Relaxed point defects in SbTe3O13NaH2 (P1)

Each is one defect in a periodic cell, named by the atoms that it adds and removes. Nearby atoms may have rearranged, and its site needn't be the most stable one. Unless it was free, the lattice is the bulk crystal's, which may come from another functional.

O in place of one Sb atom (H8Na4O53Sb3Te12, charge +3, atomic moments summing to 1.7 μB), loosely relaxed in r2SCAN:
80
Lattice="-7.1336 4.1317 -5.8617 7.1513 4.1471 -5.8724 7.1379 -8.231 -5.8441" pbc="T T T"
O 7.306 0.321 -15.346
Na 7.192 -2.032 -14.579
O 3.133 1.951 -13.627
O 8.989 -0.526 -13.519
O 7.613 -2.256 -12.168
O 5.313 1.555 -12.113
O 3.894 4.062 -12.136
O 10.345 -2.254 -12.023
O 3.3 -2.126 -11.982
Sb 7.124 -4.099 -11.693
Te 3.668 -3.984 -11.657
Te 8.902 -0.963 -11.657
Te 1.861 -0.908 -11.66
Te 7.06 2.081 -11.667
Sb 3.509 2.177 -11.713
O 0.999 -3.5 -11.534
O 1.651 2.737 -11.36
O 0.331 0.21 -11.325
O 7.458 0.237 -11.316
O 5.37 -3.419 -11.139
O 3.12 0.344 -11.126
H 1.623 4.429 -10.498
H 2.45 5.733 -10.347
H 5.37 -1.654 -10.157
H -1.02 -0.701 -10.164
O 1.658 5.28 -10.019
O -1.696 4.781 -9.862
O 7.634 -3.956 -9.794
O 3.009 -3.943 -9.841
O 10.364 -3.815 -9.825
O 1.704 -1.453 -9.806
O 8.84 -1.425 -9.791
O -0.419 2.31 -9.842
O 6.621 2.257 -9.797
O 3.76 2.455 -9.763
O -1.689 -1.186 -9.665
O 5.37 -1 -9.435
H -1.191 -1.794 -9.093
H 6.115 -1.254 -8.861
Te 8.916 -3.039 -8.754
Na -3.455 -0.03 -8.806
Te -1.771 3.135 -8.775
Te 5.227 3.097 -8.82
Te 1.757 -3.053 -8.701
Na 3.441 0.036 -8.736
O -0.427 3.985 -7.763
O 8.964 -4.642 -7.687
O 7.446 -2.311 -7.744
O 0.34 -2.247 -7.665
O 3.102 -2.183 -7.723
O -1.801 1.538 -7.697
O 5.027 1.523 -7.719
O -3.116 4.025 -7.7
O 6.766 3.626 -7.644
O 4.118 4.137 -7.593
O -5.328 3.903 -6.467
O 7.726 -6.485 -6.379
O 6.61 -0.237 -6.363
O 1.744 3.392 -6.348
O 6.327 3.487 -6.321
O 5.303 -2.637 -6.234
O -0.448 -0.203 -6.187
O 3.779 -0.118 -6.191
Te 7.054 -2.062 -5.868
Te 5.247 0.995 -5.881
Te 3.353 4.112 -5.858
Sb 3.488 -2.048 -5.784
Te -1.818 1.067 -5.829
O 6.809 2.302 -5.803
O -3.228 2.368 -5.45
O 3.111 -3.903 -5.285
O 1.654 -1.481 -5.34
O -0.484 2.298 -5.341
O 4.159 2.498 -5.267
H 1.686 0.032 -4.263
O 3.92 -1.763 -3.872
O -1.789 0.62 -3.903
O 1.733 0.723 -3.577
H 2.444 0.445 -2.975
Na 0.059 2.079 -2.98

O in place of one Sb atom (H8Na4O53Sb3Te12, charge -1), loosely relaxed in r2SCAN:
80
Lattice="-7.1336 4.1317 -5.8617 7.1513 4.1471 -5.8724 7.1379 -8.231 -5.8441" pbc="T T T"
O 7.46 0.344 -15.528
O 3.122 1.995 -13.645
O 8.948 -0.506 -13.509
O 1.221 -2.646 -12.537
O 3.845 4.085 -12.192
O 7.504 -2.202 -12.133
O 10.22 -2.223 -12.063
O 5.325 1.616 -12.106
O 1.665 -3.839 -11.949
O 3.614 -1.982 -11.886
Te 10.677 -4.055 -11.707
O 12.512 -3.221 -11.695
Te 1.984 -0.984 -11.692
Te 8.849 -0.943 -11.675
Sb 3.5 2.207 -11.737
Te 3.662 -3.898 -11.617
O 0.357 0.076 -11.415
O 1.62 2.667 -11.356
O -0.145 6.01 -11.368
O 7.457 0.326 -11.303
O 3.123 0.383 -11.159
O 5.426 -3.507 -11.129
H -1.142 -0.823 -10.294
H 1.679 4.298 -10.153
H 5.44 -1.747 -10.138
O -0.46 2.26 -9.863
O 7.664 -3.997 -9.798
O 3.212 -3.831 -9.761
O 10.415 -3.76 -9.821
O 1.797 -1.421 -9.846
O 8.807 -1.429 -9.797
O 3.835 2.414 -9.814
O 6.695 2.434 -9.815
O -1.817 4.709 -9.829
O -1.701 -1.124 -9.575
O 5.445 -1.047 -9.467
O 1.889 4.988 -9.502
H -1.154 -1.749 -9.072
Na 0.148 6.348 -9.125
H 6.157 -1.274 -8.851
H 2.51 4.586 -8.874
Te 1.688 -3.077 -8.772
Te 8.954 -3.066 -8.785
Na -3.487 0 -8.846
Na 3.607 0.002 -8.753
Te -1.816 3.143 -8.791
Te 5.234 3.156 -8.816
O 7.468 -2.443 -7.753
O 5.242 1.557 -7.776
O -0.421 3.909 -7.768
O 3.85 3.948 -7.757
O 9.091 -4.665 -7.714
O 3.051 -2.191 -7.74
O 0.37 -2.12 -7.659
O -1.871 1.542 -7.725
O -3.161 4.05 -7.681
O 6.495 -0.483 -6.516
O 3.92 -0.091 -6.255
O 1.835 3.489 -6.258
O 6.237 4.03 -6.321
O 5.279 -2.837 -6.189
O -0.513 -0.136 -6.221
Te 7.028 -2.171 -5.883
Te 5.454 1.042 -5.882
Sb 0.043 4.131 -5.879
Te -0.067 -1.971 -5.829
Sb 3.515 -2.006 -5.835
Te -1.896 1.127 -5.844
O -3.294 2.425 -5.518
O 1.688 -1.379 -5.374
O -0.48 2.296 -5.388
O 4.178 2.459 -5.383
O 3.033 -3.852 -5.283
H 1.843 0.152 -4.38
O -1.913 0.67 -3.979
O 3.89 -1.799 -3.89
O 1.889 0.856 -3.71
H 2.584 0.582 -3.092
Na 0.148 2.031 -3.048
O -0.636 0.053 -1.868

O in place of one Sb atom (H8Na4O53Sb3Te12, charge -3), loosely relaxed in r2SCAN:
80
Lattice="-7.1336 4.1317 -5.8617 7.1513 4.1471 -5.8724 7.1379 -8.231 -5.8441" pbc="T T T"
Na 7.294 -1.733 -15.043
O 8.843 -0.455 -13.56
O 3.148 2.043 -13.646
O 2.919 -2.358 -12.201
O 10.184 -2.206 -12.171
O 5.415 1.608 -12.181
O 7.416 -2.101 -12.106
O 4.037 4.016 -12.144
Te 3.464 -4.098 -11.659
Te 10.677 -4.064 -11.741
Sb 7.079 -3.987 -11.684
Te 1.669 -0.933 -11.692
Te 8.873 -0.939 -11.723
Sb 3.578 2.12 -11.728
Te 0.003 2.193 -11.664
O 12.391 -3.544 -11.631
O 3.197 0.217 -11.364
O 5.218 -3.422 -11.313
O 7.538 0.348 -11.285
O 1.779 2.846 -11.333
O 0.553 0.51 -11.062
H 1.781 4.408 -10.247
H 5.338 -1.955 -10.107
O 3.191 -3.819 -9.798
O 7.476 -3.766 -9.753
O 10.28 -3.773 -9.85
O 0.422 -3.677 -9.813
O 8.882 -1.36 -9.82
O 1.921 -1.324 -9.802
O 4.003 2.293 -9.826
O 6.739 2.341 -9.816
O -0.378 2.478 -9.787
O -1.976 4.743 -9.779
O -1.678 -1.482 -9.736
O 5.47 -1.218 -9.489
O 1.839 5.077 -9.546
H -1.048 -1.864 -9.11
H 6.14 -1.526 -8.86
Na -3.232 -0.118 -8.921
Na 3.675 -0.043 -8.86
H 2.469 4.711 -8.904
Te 1.726 -2.989 -8.795
Te 8.933 -2.983 -8.782
Na 7.205 -5.997 -8.706
Te 5.314 3.096 -8.7
Te -1.819 3.159 -8.743
O 5.188 1.407 -7.755
O 3.723 3.841 -7.841
O 8.977 -4.547 -7.733
O 3.129 -2.241 -7.735
O 7.528 -2.224 -7.687
O 0.426 -2.065 -7.651
O -1.74 1.553 -7.658
O -3.268 3.878 -7.702
O -0.496 4.038 -7.734
O 7.308 -5.94 -6.333
O 3.934 -0.18 -6.264
O 6.673 -0.184 -6.26
O 1.739 3.654 -6.263
O 5.41 -2.636 -6.207
O -5.358 3.183 -6.226
O -0.34 -0.095 -6.133
Te 0 -1.971 -5.796
Sb 3.576 -2.047 -5.827
Te -1.775 1.105 -5.764
Te 5.264 1.124 -5.816
O 3.755 2.279 -5.525
O 6.558 2.303 -5.465
O 3.14 -3.903 -5.374
O -3.182 2.33 -5.373
O 1.766 -1.412 -5.333
O -0.458 2.385 -5.306
H 5.489 -6.236 -4.637
H 1.805 0.311 -4.304
O 4.002 -1.929 -3.878
O -1.758 0.652 -3.881
O 1.863 1.03 -3.653
H 2.603 0.789 -3.074
O 0.213 -0.147 -1.962
O 0.599 0.043 -0.767

O in place of one Sb atom (H8Na4O53Sb3Te12, charge -2, atomic moments summing to 0.9 μB), loosely relaxed in r2SCAN:
80
Lattice="-7.1336 4.1317 -5.8617 7.1513 4.1471 -5.8724 7.1379 -8.231 -5.8441" pbc="T T T"
Na 7.205 -1.782 -14.939
O 3.179 1.963 -13.66
O 8.947 -0.522 -13.554
O 2.851 -2.374 -12.221
O 4.064 3.985 -12.188
O 10.31 -2.271 -12.09
O 7.484 -2.118 -12.123
O 5.433 1.566 -12.148
Sb 7.036 -3.976 -11.688
Te 8.942 -0.974 -11.72
Te 1.62 -0.931 -11.668
Sb 3.588 2.095 -11.74
Te 0.027 2.258 -11.663
O 12.42 -3.836 -11.446
O 3.175 0.198 -11.357
O 5.184 -3.398 -11.348
O 7.612 0.326 -11.286
O 1.807 2.889 -11.347
O 0.556 0.564 -11.075
H -1.307 -1.887 -10.442
H 1.806 4.435 -10.257
H 5.318 -1.926 -10.134
O 3.178 -3.851 -9.837
O 10.212 -3.889 -9.843
O 0.407 -3.752 -9.75
O 7.434 -3.732 -9.759
O 1.888 -1.352 -9.791
O 8.953 -1.38 -9.825
O 3.996 2.297 -9.822
O 6.749 2.311 -9.816
O -0.36 2.524 -9.79
O -2.008 4.76 -9.81
O -1.564 -1.417 -9.63
O 1.819 5.113 -9.562
O 5.458 -1.184 -9.521
H -0.993 -1.808 -8.949
H 6.135 -1.491 -8.897
Na -3.217 -0.131 -8.906
Na 3.65 -0.054 -8.859
H 2.466 4.792 -8.914
Te 1.74 -3.037 -8.794
Te 8.906 -2.992 -8.779
Te -1.825 3.164 -8.759
Na 7.153 -5.998 -8.679
Te 5.331 3.091 -8.726
O 3.15 -2.284 -7.753
O 5.223 1.42 -7.755
O 3.799 3.897 -7.807
O 8.86 -4.543 -7.717
O 7.552 -2.111 -7.697
O -1.709 1.558 -7.682
O -3.292 3.877 -7.741
O -0.539 4.095 -7.75
O 0.442 -2.111 -7.644
O 7.224 -5.911 -6.253
O 3.941 -0.221 -6.336
O -5.394 3.159 -6.296
O 1.682 3.65 -6.334
O 5.446 -2.557 -6.247
O 6.722 -0.05 -6.171
O -0.33 -0.117 -6.128
Te -3.701 4.121 -5.856
Te 3.459 4.071 -5.878
Sb 3.586 -2.08 -5.844
Te 0.028 -2.002 -5.8
Te -1.771 1.095 -5.796
Te 5.188 1.111 -5.833
O 3.612 2.18 -5.597
O 3.221 -3.945 -5.383
O -3.196 2.312 -5.432
O 6.328 2.495 -5.414
O 1.789 -1.429 -5.338
O -0.477 2.39 -5.309
H 1.78 0.357 -4.31
O 4.018 -1.93 -3.904
O -1.774 0.634 -3.903
O 1.827 1.074 -3.656
H 2.57 0.844 -3.076
O 0.19 -0.142 -2.011
O 0.61 0.04 -0.807

O in place of one Sb atom (H8Na4O53Sb3Te12, charge -4, atomic moments summing to 0.9 μB), loosely relaxed in r2SCAN:
80
Lattice="-7.1336 4.1317 -5.8617 7.1513 4.1471 -5.8724 7.1379 -8.231 -5.8441" pbc="T T T"
O 7.319 0.451 -15.296
O 3.11 2.023 -13.669
O 9.011 -0.47 -13.547
O 5.395 1.644 -12.259
O 4.001 4.035 -12.294
O 7.48 -2.142 -12.166
O 10.232 -2.201 -12.11
O 3.221 -2.136 -12.129
Sb 3.567 2.172 -11.767
Te 10.74 -4.056 -11.712
Te 3.612 -3.973 -11.707
Sb 7.163 -4.031 -11.7
Te 1.741 -0.936 -11.692
Te 8.898 -0.95 -11.727
O 12.399 -3.502 -11.361
O 7.503 0.321 -11.425
O 1.74 2.84 -11.386
O 3.161 0.305 -11.299
O -0.446 6.286 -11.288
O 5.332 -3.408 -11.232
O 0.478 0.438 -11.186
H 5.427 -1.868 -10.151
H 1.765 4.364 -10.194
O 3.011 -3.855 -9.886
O 6.63 2.24 -9.883
O 7.477 -3.803 -9.772
O 10.241 -3.82 -9.829
O 8.831 -1.365 -9.83
O 1.901 -1.339 -9.788
O 3.926 2.364 -9.85
O -0.346 2.458 -9.842
O -1.904 4.711 -9.848
O -1.675 -1.414 -9.682
O 5.484 -1.142 -9.509
O 1.862 5.054 -9.518
Na 0.093 6.398 -9.085
H -1.055 -1.805 -9.049
H 6.169 -1.412 -8.877
Na -3.276 -0.086 -8.916
Na 3.67 -0.001 -8.851
H 2.518 4.705 -8.89
Te 1.673 -2.989 -8.757
Te 8.907 -3.01 -8.805
Te -1.771 3.161 -8.792
Te 5.303 3.177 -8.768
O 3.149 -2.257 -7.754
O 5.171 1.494 -7.796
O 3.791 3.915 -7.805
O -3.149 3.981 -7.757
O 8.937 -4.549 -7.719
O 7.49 -2.243 -7.743
O -1.697 1.543 -7.737
O -0.445 4.018 -7.75
O 0.523 -1.895 -7.61
O -5.361 3.569 -6.602
O 6.61 -0.256 -6.405
O 7.533 -6.165 -6.277
O 3.924 -0.161 -6.301
O 1.809 3.614 -6.27
O 5.373 -2.661 -6.211
O -0.362 -0.087 -6.101
Te 7.114 -1.974 -5.863
Te 5.307 1.129 -5.889
O -6.324 3.953 -5.879
Te -0.02 -1.967 -5.811
Sb 3.55 -2.032 -5.837
Te -1.812 1.119 -5.841
O 3.831 2.288 -5.503
O -3.193 2.376 -5.546
O -0.463 2.366 -5.354
O 3.104 -3.874 -5.314
O 1.743 -1.436 -5.275
H 5.415 -6.24 -4.525
H 1.793 0.198 -4.258
O -1.974 0.657 -4.025
O 4.004 -1.888 -3.902
O 1.896 0.946 -3.646
H 2.645 0.704 -3.08
Na 0.072 1.915 -2.715
O -0.521 -0.175 -2.022

Na in place of one O atom (H8Na5O51Sb4Te12, charge +1), loosely relaxed in r2SCAN:
80
Lattice="-7.1336 4.1317 -5.8617 7.1513 4.1471 -5.8724 7.1379 -8.231 -5.8441" pbc="T T T"
O 7.594 0.224 -15.74
Na 7.041 -1.889 -14.547
O 3.155 1.91 -13.676
O 8.843 -0.481 -13.614
O 7.485 -2.165 -12.16
O 10.227 -2.221 -12.219
O 5.394 1.525 -12.169
O 3.93 4.006 -12.234
O 3.285 -2.052 -12.101
Te 3.468 -4.028 -11.778
Sb 3.586 2.123 -11.767
Sb 7.096 -4.063 -11.744
Te 10.639 -4.033 -11.747
Sb 14.102 -3.957 -11.719
Te 1.823 -0.932 -11.744
Te 8.887 -0.937 -11.746
Na 1.831 5.108 -11.536
O 0.361 0.26 -11.416
O 1.736 2.746 -11.399
O -0.251 6.452 -11.432
O 5.244 -3.53 -11.345
O 12.367 -3.299 -11.304
O 7.54 0.327 -11.298
O 3.099 0.337 -11.177
H 5.274 -1.84 -10.249
H -1.752 -1.776 -10.15
O 10.282 -3.829 -9.884
O 1.681 -1.417 -9.877
O 8.954 -1.396 -9.871
O -0.358 2.373 -9.901
O 6.759 2.383 -9.877
O -1.672 4.803 -9.919
O 3.18 -3.806 -9.782
O 7.52 -3.846 -9.827
O 3.948 2.405 -9.835
O 5.414 -1.131 -9.603
O -1.616 -1.026 -9.554
O 1.769 5.043 -9.293
H 6.069 -1.483 -8.982
H -0.904 -1.292 -8.952
H 1.417 4.176 -9.039
Na 3.654 0.037 -8.854
Te 5.364 3.17 -8.85
Te 1.798 -3.018 -8.802
Te 8.91 -3.023 -8.824
Te -1.769 3.151 -8.85
H 2.623 5.094 -8.832
O -3.153 3.988 -7.876
O 8.911 -4.62 -7.763
O 0.351 -2.252 -7.78
O 7.515 -2.187 -7.802
O 3.107 -2.11 -7.795
O -1.79 1.541 -7.788
O 5.319 1.555 -7.793
O -0.397 3.978 -7.829
O 4.011 4.019 -7.757
O 7.687 -6.413 -6.431
O 5.378 -2.548 -6.366
O -0.439 -0.189 -6.333
O 3.971 -0.089 -6.32
O 6.796 -0.137 -6.331
O 1.798 3.55 -6.347
Te -0.022 -2.014 -5.884
Sb 3.555 -1.996 -5.904
Te 7.121 -2.029 -5.917
Te -1.8 1.082 -5.912
Te 5.382 1.095 -5.926
O -3.25 2.255 -5.559
O 3.144 -3.879 -5.471
O 1.723 -1.386 -5.48
O -0.435 2.301 -5.437
O 4.143 2.458 -5.438
H 1.828 0.236 -4.399
O 3.984 -1.815 -4.002
O -1.777 0.647 -4.002
O 1.939 0.961 -3.764
H 2.68 0.694 -3.198
Na 3.684 -4.127 -3.066
Na 0.151 2.082 -3.059
O -0.388 -0.179 -1.926

Na in place of one O atom (H8Na5O51Sb4Te12, charge +3), loosely relaxed in r2SCAN:
80
Lattice="-7.1336 4.1317 -5.8617 7.1513 4.1471 -5.8724 7.1379 -8.231 -5.8441" pbc="T T T"
O 7.264 0.424 -15.606
Na 6.98 -1.926 -14.535
O 8.781 -0.503 -13.678
O 3.185 1.939 -13.659
O 0.701 -2.419 -12.263
O 10.133 -2.265 -12.309
O 5.423 1.586 -12.178
O 3.346 -2.16 -12.133
O 7.453 -2.157 -12.125
O 3.889 4.058 -12.15
Te 10.629 -4.036 -11.761
Te 8.882 -0.942 -11.758
Sb 7.204 -4.073 -11.693
Te 3.804 -3.945 -11.719
Te 1.848 -0.962 -11.745
Sb 3.606 2.113 -11.742
Sb 13.994 -3.946 -11.641
Na 1.799 5.111 -11.499
O 12.294 -3.173 -11.391
O 0.39 0.217 -11.384
O 7.541 0.341 -11.34
O 1.757 2.689 -11.323
O -0.251 6.468 -11.337
O 3.193 0.255 -11.249
O 5.415 -3.442 -11.04
H 5.69 -1.192 -10.411
O 2.571 -4.065 -10.292
H -1.802 -1.688 -10.124
O 10.314 -3.808 -9.891
O 1.803 -1.428 -9.877
O 8.945 -1.405 -9.878
O -1.781 4.785 -9.866
O 7.602 -3.895 -9.783
O 3.996 2.328 -9.817
O -0.348 2.376 -9.844
O 6.811 2.442 -9.848
O -1.643 -0.941 -9.531
O 5.516 -0.868 -9.518
O 1.702 4.969 -9.27
H 1.42 4.058 -9.105
H 6.221 -1.239 -8.964
H -0.969 -1.243 -8.905
Te 1.661 -3.022 -8.817
Te 8.955 -3.02 -8.8
Na 3.617 0.057 -8.83
Te -1.803 3.117 -8.844
Te 5.37 3.163 -8.824
H 2.543 5.044 -8.786
O 3.181 -2.35 -7.902
O 7.552 -2.204 -7.759
O -1.84 1.536 -7.759
O 5.383 1.554 -7.756
O -3.285 3.969 -7.754
O 3.961 3.951 -7.768
O 8.97 -4.661 -7.745
O 0.397 -2.108 -7.743
O -0.587 4.041 -7.718
O 3.989 -0.125 -6.374
O 1.81 3.468 -6.364
O 5.403 -2.588 -6.327
O -0.417 -0.139 -6.284
O 6.819 -0.145 -6.243
Sb 3.572 -2.031 -5.95
Te 7.142 -2.056 -5.873
Te 0 -1.97 -5.851
Te -1.805 1.079 -5.879
Te 5.383 1.077 -5.904
O -3.277 2.378 -5.574
O 3.154 -3.905 -5.488
O 1.77 -1.376 -5.513
O -0.502 2.34 -5.391
O 4.195 2.483 -5.406
H 1.878 0.343 -4.487
O 3.949 -1.799 -3.99
O -1.847 0.668 -3.98
O 1.891 1.093 -3.873
H 2.704 1.001 -3.36
Na 3.614 -4.104 -3.051
Na 0.095 2.066 -2.998
O -0.432 -0.152 -1.867

Na in place of one O atom (H8Na5O51Sb4Te12, charge +2, atomic moments summing to 0.8 μB), loosely relaxed in r2SCAN:
80
Lattice="-7.1336 4.1317 -5.8617 7.1513 4.1471 -5.8724 7.1379 -8.231 -5.8441" pbc="T T T"
O 7.495 0.267 -15.704
Na 7.039 -1.901 -14.547
O 3.156 1.925 -13.659
O 8.816 -0.474 -13.611
O 10.179 -2.226 -12.244
O 3.891 4.037 -12.199
O 7.477 -2.16 -12.14
O 3.353 -2.048 -12.061
O 5.383 1.542 -12.145
Sb 7.164 -4.074 -11.731
Te 3.647 -3.962 -11.736
Te 10.633 -4.017 -11.745
Sb 14.019 -3.95 -11.687
Te 1.828 -0.936 -11.735
Te 8.876 -0.927 -11.731
Sb 3.572 2.128 -11.748
Na 1.791 5.082 -11.56
O 0.339 0.218 -11.425
O 1.72 2.723 -11.365
O -0.233 6.462 -11.426
O 12.327 -3.194 -11.327
O 7.522 0.335 -11.292
O 5.355 -3.488 -11.237
O 3.109 0.322 -11.181
H 5.507 -1.33 -10.447
H -1.807 -1.763 -10.08
O 10.305 -3.804 -9.877
O 1.697 -1.423 -9.874
O 8.939 -1.397 -9.859
O -0.38 2.334 -9.888
O 6.76 2.432 -9.864
O -1.677 4.804 -9.907
O 3.06 -3.896 -9.847
O 7.569 -3.884 -9.812
O 3.942 2.39 -9.819
O 5.408 -0.966 -9.559
O -1.624 -0.995 -9.516
O 1.788 5.051 -9.288
H 6.062 -1.425 -9.009
H 1.523 4.161 -8.992
H -0.953 -1.29 -8.881
Te 1.739 -3.015 -8.789
Te 8.925 -3.026 -8.808
Na 3.594 0.072 -8.811
Te -1.767 3.152 -8.85
Te 5.344 3.182 -8.833
H 2.63 5.216 -8.835
O 0.33 -2.214 -7.767
O 3.113 -2.171 -7.814
O 7.511 -2.213 -7.79
O -1.842 1.557 -7.775
O 5.329 1.568 -7.778
O -0.409 3.978 -7.809
O 3.976 4.004 -7.751
O -3.135 4.054 -7.828
O 8.948 -4.644 -7.749
O 7.828 -6.536 -6.427
O 5.365 -2.551 -6.354
O -0.47 -0.177 -6.331
O 3.958 -0.078 -6.323
O 6.785 -0.148 -6.313
O 1.818 3.5 -6.341
Te 7.113 -2.052 -5.909
Te -0.031 -1.998 -5.867
Sb 3.541 -1.992 -5.906
Te -1.821 1.09 -5.902
Te 5.382 1.099 -5.924
O -3.283 2.319 -5.556
O 1.716 -1.366 -5.494
O 3.133 -3.872 -5.448
O -0.463 2.309 -5.43
O 4.206 2.507 -5.407
H 1.855 0.265 -4.439
O 3.954 -1.762 -3.987
O -1.833 0.663 -4.001
O 1.942 0.999 -3.809
H 2.685 0.761 -3.234
Na 3.654 -4.104 -3.051
Na 0.149 2.056 -3.055
O -0.443 -0.129 -1.904

Na in place of one Te atom (H8Na5O52Sb4Te11, charge -5), loosely relaxed in r2SCAN:
80
Lattice="-7.1336 4.1317 -5.8617 7.1513 4.1471 -5.8724 7.1379 -8.231 -5.8441" pbc="T T T"
O 7.32 0.18 -15.753
Na 7.448 -1.814 -14.755
O 3.122 1.994 -13.68
O 8.891 -0.574 -13.491
O 3.149 -2.2 -12.322
O 4.038 3.985 -12.314
O 10.227 -2.262 -12.074
O 7.481 -2.183 -12.062
O 5.377 1.583 -12.046
Sb 3.569 2.148 -11.768
Te 3.499 -4.035 -11.747
Sb 7.108 -4.035 -11.698
Te 10.669 -4.038 -11.687
Te 1.788 -0.965 -11.722
Te 8.881 -0.9 -11.739
O 5.301 -3.416 -11.435
O 12.388 -3.38 -11.432
O 3.205 0.3 -11.429
O 0.448 0.387 -11.382
O 1.738 2.83 -11.416
O 7.531 0.345 -11.171
H 5.331 -1.921 -10.247
H 1.778 4.24 -10.205
O 3.196 -3.967 -9.997
H -1.571 -2.058 -10.001
O 1.822 -1.283 -9.966
O -0.292 2.441 -9.862
O 7.495 -3.849 -9.762
O 10.297 -3.827 -9.806
O 8.901 -1.412 -9.84
O 3.837 2.401 -9.822
O 6.646 2.369 -9.796
O -1.625 4.81 -9.837
O 5.471 -1.174 -9.64
O 1.882 4.982 -9.587
O -1.524 -1.306 -9.391
H 6.085 -1.504 -8.97
Na 3.557 -0.219 -8.91
Na -3.292 -0.061 -8.921
H 2.542 4.686 -8.94
Na 1.744 -3.014 -8.8
Te 8.897 -3.006 -8.795
Te -1.717 3.167 -8.8
Te 5.251 3.168 -8.804
H -0.815 -1.552 -8.746
O 8.868 -4.595 -7.758
O 7.49 -2.17 -7.784
O -1.619 1.53 -7.758
O 5.146 1.539 -7.764
O -0.332 3.935 -7.776
O -3.121 3.996 -7.813
O 3.251 -2.05 -7.671
O 3.815 3.915 -7.749
O 0.351 -1.991 -7.575
O -5.358 3.656 -6.559
O 7.498 -6.265 -6.424
O 6.648 -0.196 -6.395
O 5.404 -2.614 -6.174
O 1.789 3.519 -6.186
O 3.902 -0.037 -6.087
O -0.36 -0.047 -5.993
Sb 3.518 -2.022 -5.871
Te 7.118 -1.983 -5.889
Te -1.819 1.109 -5.862
Te 5.334 1.109 -5.871
Sb 7.134 -8.156 -5.844
Te 0.01 -1.984 -5.818
O 6.781 2.243 -5.667
O -3.261 2.275 -5.745
O 4.044 2.428 -5.353
O 3.148 -3.895 -5.272
O -0.538 2.385 -5.278
O 1.73 -1.423 -5.169
H 1.785 0.148 -4.249
O -2.009 0.669 -3.968
O 4.058 -1.832 -3.923
O 1.877 0.912 -3.648
H 2.539 0.63 -2.997
Na 0.086 2.065 -2.947
O -0.577 -0.098 -1.928

Na in place of one Te atom (H8Na5O52Sb4Te11, charge -4, atomic moments summing to 0.9 μB), loosely relaxed in r2SCAN:
80
Lattice="-7.1336 4.1317 -5.8617 7.1513 4.1471 -5.8724 7.1379 -8.231 -5.8441" pbc="T T T"
O 7.259 0.166 -15.756
Na 7.444 -1.842 -14.752
O 3.139 1.994 -13.704
O 8.883 -0.581 -13.499
O 3.15 -2.192 -12.283
O 4.046 3.991 -12.326
O 10.24 -2.248 -12.06
O 5.43 1.619 -12.14
O 7.468 -2.171 -12.036
Sb 3.588 2.151 -11.799
Te 3.509 -4.032 -11.743
Sb 7.118 -4.034 -11.696
Te 10.666 -4.037 -11.693
Te 1.771 -0.962 -11.726
Te 8.879 -0.914 -11.748
O 5.311 -3.414 -11.452
O 12.386 -3.388 -11.458
O 0.361 0.368 -11.465
O 3.196 0.31 -11.44
O 1.73 2.791 -11.436
O 7.539 0.35 -11.162
H 5.245 -1.981 -10.177
H 1.784 4.199 -10.244
O 3.255 -3.978 -9.98
H -1.474 -2.121 -9.951
O 1.771 -1.236 -9.955
O -0.337 2.405 -9.904
O 3.861 2.38 -9.851
O 7.497 -3.845 -9.763
O 10.3 -3.832 -9.814
O 8.919 -1.396 -9.849
O 6.627 2.334 -9.776
O -1.641 4.796 -9.848
O 1.871 4.948 -9.63
O 5.332 -1.26 -9.526
O -1.42 -1.35 -9.361
H 2.533 4.673 -8.976
Na 1.724 -3.079 -8.9
H 6.052 -1.534 -8.936
Na -3.225 -0.116 -8.934
Na 3.491 -0.096 -8.933
Na 7.204 -6.142 -8.782
Te 8.904 -3.002 -8.814
H -0.652 -1.534 -8.784
Te -1.693 3.174 -8.784
Te 5.235 3.17 -8.795
O 8.878 -4.587 -7.756
O 7.489 -2.15 -7.816
O 5.105 1.533 -7.764
O 3.798 3.922 -7.765
O -3.106 4.007 -7.804
O -0.302 3.956 -7.792
O -1.57 1.539 -7.746
O 3.014 -1.97 -7.602
O 0.605 -1.948 -7.489
O -5.349 3.657 -6.536
O 7.499 -6.276 -6.423
O 6.647 -0.182 -6.408
O 5.324 -2.527 -6.307
O 1.792 3.53 -6.202
O 3.89 -0.056 -6.081
O -0.352 -0.067 -5.987
Sb 7.129 -8.167 -5.856
Te 7.092 -1.976 -5.932
Te -1.808 1.11 -5.86
Te 5.324 1.112 -5.875
Te 0.026 -1.977 -5.756
O -3.248 2.279 -5.758
Sb 3.5 -1.991 -5.75
O 6.775 2.238 -5.684
O 4.024 2.414 -5.37
O 3.152 -3.877 -5.305
O -0.519 2.377 -5.282
O 1.738 -1.409 -5.068
H 1.791 0.185 -4.204
O -2.002 0.658 -3.974
O 4.075 -1.871 -3.863
O 1.876 0.958 -3.616
H 2.554 0.699 -2.971
O -0.573 -0.109 -1.936
